Relaxed surfaces of Ti5N7 (P4/mmm)

Miller indices refer to the conventional cell with roughly a = 3.0 Å, c = 13.8 Å. A slab's termination, or an adsorbate's site, needn't be the most stable one. Unless it was free, the lattice is the bulk crystal's, which may come from another functional.

A (001) slab (7 N and 5 Ti atoms), relaxed in r2SCAN with the first 4 atoms held:
12
Lattice="2.9673 0 0 0 2.9673 0 0 0 26.4481" pbc="T T F"
N 0 0 12.705
Ti 1.484 1.484 12.689
Ti 0 0 14.838
N 1.484 1.484 14.838
N 0 0 7.328
N 0 0 8.432
Ti 0 0 10.626
N 1.484 1.484 10.594
N 0 0 16.963
Ti 1.484 1.484 16.951
Ti 0 0 18.962
N 1.484 1.484 19.139

A (110) slab (35 N and 25 Ti atoms), relaxed in r2SCAN:
60
Lattice="4.1964 0 0 0 13.8493 0 0 0 23.0927" pbc="T T F"
N 0 6.362 7.149
N 0 7.487 7.149
N 2.098 0 7.27
N 0 2.127 7.301
N 0 11.723 7.301
Ti 0 0 7.443
N 2.098 4.122 7.361
N 2.098 9.728 7.361
Ti 2.098 2.117 7.464
Ti 0 4.144 7.486
Ti 0 9.705 7.486
Ti 2.098 11.733 7.464
N 0 0 9.446
Ti 0 2.097 9.448
N 0 4.211 9.431
N 2.098 6.353 9.428
N 2.098 7.496 9.428
N 0 9.638 9.431
Ti 0 11.752 9.448
Ti 2.098 0 9.454
N 2.098 2.131 9.45
Ti 2.098 4.334 9.471
Ti 2.098 9.516 9.471
N 2.098 11.718 9.45
Ti 0 0 11.546
N 2.098 0 11.546
N 0 2.135 11.546
Ti 2.098 2.128 11.546
Ti 0 4.227 11.546
N 2.098 4.192 11.546
N 0 6.364 11.546
N 0 7.485 11.546
Ti 0 9.622 11.546
N 2.098 9.658 11.546
N 0 11.714 11.546
Ti 2.098 11.721 11.546
N 0 0 13.647
Ti 2.098 0 13.639
Ti 0 2.097 13.644
N 2.098 2.131 13.642
Ti 2.098 4.334 13.622
Ti 2.098 9.516 13.622
N 2.098 11.718 13.642
Ti 0 11.752 13.644
N 0 4.211 13.662
N 2.098 6.353 13.664
N 2.098 7.496 13.664
N 0 9.638 13.662
Ti 0 0 15.65
Ti 2.098 2.117 15.629
Ti 0 4.144 15.606
Ti 0 9.705 15.606
Ti 2.098 11.733 15.629
N 2.098 4.122 15.731
N 2.098 9.728 15.731
N 2.098 0 15.822
N 0 2.127 15.792
N 0 11.723 15.792
N 0 6.362 15.944
N 0 7.487 15.944

A (112) slab (42 N and 30 Ti atoms), relaxed in r2SCAN with the first 29 atoms held:
72
Lattice="4.1964 0 0 0 14.4711 0 0 0 28.1469" pbc="T T F"
N 0 2.209 11.816
Ti 2.098 2.251 11.829
N 0 9.995 11.983
Ti 2.098 9.98 11.978
N 2.098 4.262 12.438
Ti 0 12.037 12.601
N 2.098 12.037 12.601
N 2.098 5.341 12.765
N 0 14.079 13.22
Ti 2.098 14.095 13.225
N 0 7.394 13.387
Ti 2.098 7.352 13.374
Ti 0 1.643 13.837
N 2.098 1.601 13.824
Ti 0 9.372 13.986
N 2.098 9.387 13.991
N 0 3.654 14.446
N 0 11.429 14.609
Ti 2.098 11.429 14.609
N 0 4.733 14.773
Ti 0 13.486 15.233
N 2.098 13.471 15.228
Ti 0 6.744 15.382
N 2.098 6.786 15.395
N 0 0.992 15.832
Ti 2.098 1.035 15.845
N 0 8.778 15.999
Ti 2.098 8.763 15.994
N 2.098 3.045 16.454
N 2.098 9.299 7.377
Ti 0 9.388 7.547
N 0 11.296 7.915
Ti 2.098 11.275 8.085
N 2.098 13.308 8.507
Ti 0 13.243 8.689
N 0 0.821 9.168
Ti 2.098 0.773 9.314
N 0 8.584 9.309
Ti 2.098 8.718 9.399
N 2.098 2.719 9.784
Ti 0 2.71 9.923
Ti 0 10.633 10.02
N 2.098 10.627 9.979
N 0 4.84 10.278
N 0 5.916 10.629
Ti 2.098 12.62 10.611
N 0 12.667 10.584
Ti 0 0.207 11.249
N 2.098 0.202 11.207
Ti 0 7.939 11.322
N 2.098 7.971 11.339
Ti 0 10.813 16.591
N 2.098 10.795 16.631
N 2.098 4.116 16.829
N 0 12.828 17.226
Ti 2.098 12.837 17.191
Ti 2.098 6.242 17.274
N 0 6.247 17.405
Ti 0 0.357 17.826
N 2.098 0.378 17.893
Ti 0 8.192 17.898
N 2.098 8.14 18.048
Ti 2.098 10.206 18.521
N 0 2.417 18.64
N 0 10.14 18.695
N 0 3.413 19.117
Ti 0 12.204 19.108
N 2.098 12.154 19.266
Ti 2.098 14.089 19.691
N 0 14.091 19.816
N 2.098 1.338 21.059
N 2.098 2.169 21.789

A (111) slab (35 N and 25 Ti atoms), relaxed in r2SCAN with the first 22 atoms held:
60
Lattice="4.1964 0 0 2.0982 14.0073 0 0 0 24.7578" pbc="T T F"
Ti 2.098 13.379 10.546
N 4.196 13.379 10.546
Ti 2.098 1.497 10.868
N 4.196 1.481 10.866
N 2.098 3.54 11.178
Ti 4.196 3.583 11.184
N 4.196 5.661 11.499
N 4.196 6.775 11.668
N 2.098 8.896 11.989
Ti 4.196 8.853 11.983
Ti 2.098 10.939 12.299
N 4.196 10.955 12.301
N 2.098 13.064 12.621
Ti 4.196 13.064 12.621
N 2.098 1.167 12.94
Ti 4.196 1.183 12.943
N 4.196 3.225 13.252
Ti 2.098 3.269 13.259
N 2.098 5.346 13.574
N 2.098 6.461 13.742
Ti 2.098 8.538 14.057
N 4.196 8.582 14.064
N 4.2 6.602 6.677
N 4.198 7.617 7.11
N 2.099 9.654 7.842
Ti 4.196 9.663 7.976
N 4.197 11.645 8.106
Ti 2.098 11.61 8.275
N 2.098 13.723 8.396
Ti 4.196 13.682 8.569
N 2.098 1.797 8.744
Ti 4.196 1.768 8.893
N 4.196 3.761 9.108
Ti 2.098 3.795 9.222
N 2.098 5.912 9.279
N 2.098 7.034 9.477
Ti 2.098 9.077 9.9
N 4.196 9.178 9.872
N 2.098 11.264 10.232
Ti 4.196 11.285 10.236
N 2.098 10.641 14.372
Ti 4.196 10.661 14.369
Ti 2.098 12.731 14.674
N 4.196 12.746 14.691
Ti 2.098 0.824 14.998
N 4.196 0.848 15.005
Ti 4.197 3.047 15.342
N 2.098 2.927 15.381
N 4.197 5.086 15.763
N 4.196 6.21 15.956
Ti 4.196 8.327 16.009
N 2.098 8.367 16.137
Ti 2.098 10.358 16.346
N 4.196 10.326 16.493
Ti 4.196 12.45 16.671
N 2.098 12.407 16.843
Ti 4.196 0.491 16.96
N 2.098 0.473 17.146
Ti 2.098 2.409 17.249
N 4.196 2.493 17.409

A (112) slab (42 N and 30 Ti atoms), relaxed in r2SCAN:
72
Lattice="4.1964 0 0 0 14.4711 0 0 0 27.2107" pbc="T T F"
N 2.098 9.478 7.296
Ti 0 9.544 7.476
N 0 11.428 7.918
N 2.098 5.652 8.024
Ti 2.098 11.393 8.088
N 2.098 6.659 8.478
N 2.098 13.419 8.552
Ti 0 13.351 8.733
N 0 8.72 9.221
N 0 0.917 9.261
Ti 2.098 8.724 9.299
Ti 2.098 0.865 9.406
N 2.098 2.783 9.928
N 2.098 10.714 9.948
Ti 0 2.795 10.046
Ti 0 10.699 9.994
N 0 4.889 10.285
N 0 5.986 10.587
N 0 12.725 10.605
Ti 2.098 12.702 10.647
Ti 0 7.974 11.229
Ti 0 0.25 11.328
N 2.098 0.25 11.287
N 2.098 8.034 11.259
N 0 2.251 11.924
Ti 2.098 10.036 11.915
Ti 2.098 2.264 11.966
N 0 10.021 11.954
N 2.098 4.281 12.452
N 2.098 12.046 12.636
Ti 0 12.082 12.594
N 2.098 5.381 12.69
N 0 7.42 13.271
Ti 2.098 7.392 13.261
N 0 14.073 13.308
Ti 2.098 14.087 13.274
Ti 0 1.604 13.95
N 2.098 1.575 13.94
Ti 0 9.379 13.937
N 2.098 9.393 13.903
N 0 3.614 14.52
N 0 11.421 14.574
Ti 2.098 11.385 14.616
N 0 4.714 14.759
Ti 0 6.731 15.245
N 2.098 6.744 15.287
Ti 0 13.43 15.295
N 2.098 13.446 15.257
N 0 8.745 15.924
Ti 2.098 8.746 15.883
N 0 0.961 15.951
Ti 2.098 1.021 15.982
N 2.098 3.009 16.623
N 2.098 10.741 16.605
Ti 0 10.764 16.564
N 2.098 4.106 16.925
Ti 2.098 6.2 17.165
Ti 2.098 12.768 17.217
N 0 6.212 17.283
N 0 12.752 17.263
Ti 0 8.13 17.804
Ti 0 0.271 17.911
N 2.098 8.078 17.95
N 2.098 0.275 17.989
Ti 2.098 10.115 18.478
N 0 2.336 18.733
N 0 10.047 18.659
Ti 0 12.073 19.123
N 0 3.343 19.187
N 2.098 12.038 19.293
Ti 2.098 13.922 19.735
N 0 13.988 19.915

A (113) slab (42 N and 30 Ti atoms), relaxed in r2SCAN with the first 30 atoms held:
72
Lattice="4.1964 0 0 2.0982 15.2126 0 0 0 27.7759" pbc="T T F"
N 2.098 3.186 11.745
N 2.098 13.683 11.906
Ti 4.196 13.697 11.912
Ti 2.098 8.915 12.043
N 4.196 8.929 12.05
N 2.098 4.213 12.211
N 2.098 0.365 12.767
Ti 4.196 0.405 12.785
N 2.098 10.872 12.933
Ti 4.196 10.872 12.933
Ti 2.098 6.126 13.08
N 4.196 6.166 13.099
N 4.196 2.318 13.655
Ti 2.098 12.829 13.822
N 4.196 12.814 13.816
Ti 4.196 8.047 13.954
N 2.098 8.061 13.96
N 4.196 3.345 14.121
N 2.098 14.71 14.677
Ti 4.196 14.75 14.695
Ti 2.098 10.004 14.843
N 4.196 10.004 14.843
N 2.098 5.298 15.009
Ti 4.196 5.257 14.991
N 2.098 1.45 15.565
N 2.098 11.946 15.726
Ti 4.196 11.961 15.732
Ti 2.098 7.178 15.864
N 4.196 7.193 15.87
N 2.098 2.476 16.031
N 2.098 8.861 7.399
Ti 4.196 8.927 7.582
N 4.196 10.774 8.194
Ti 2.098 10.73 8.359
N 2.098 12.691 9.045
N 4.196 7.889 9.224
Ti 4.196 12.601 9.212
Ti 2.098 8.024 9.328
N 4.196 4.166 9.514
N 4.196 14.581 9.958
N 4.196 5.083 10.131
Ti 2.098 14.512 10.099
N 2.098 9.839 10.152
Ti 4.196 9.838 10.187
N 4.196 1.164 10.836
Ti 2.098 1.147 10.979
Ti 2.098 11.732 11.041
N 4.196 11.777 11.017
N 2.098 7.014 11.146
Ti 4.196 7.056 11.166
Ti 2.098 13.823 16.611
N 4.196 13.855 16.615
Ti 4.196 9.127 16.723
Ti 2.098 4.513 16.796
N 2.098 9.105 16.762
N 4.196 4.498 16.932
N 4.196 0.603 17.577
N 4.196 11.029 17.619
Ti 2.098 11.058 17.59
Ti 4.196 6.36 17.675
N 2.098 6.289 17.816
N 4.196 1.558 18.136
Ti 4.196 12.927 18.49
Ti 2.098 8.271 18.557
N 2.098 12.953 18.559
N 4.196 8.183 18.725
Ti 4.196 10.153 19.402
N 2.098 10.096 19.564
N 4.196 14.804 19.645
Ti 2.098 11.922 20.208
N 2.098 0.487 20.291
N 4.196 11.958 20.402
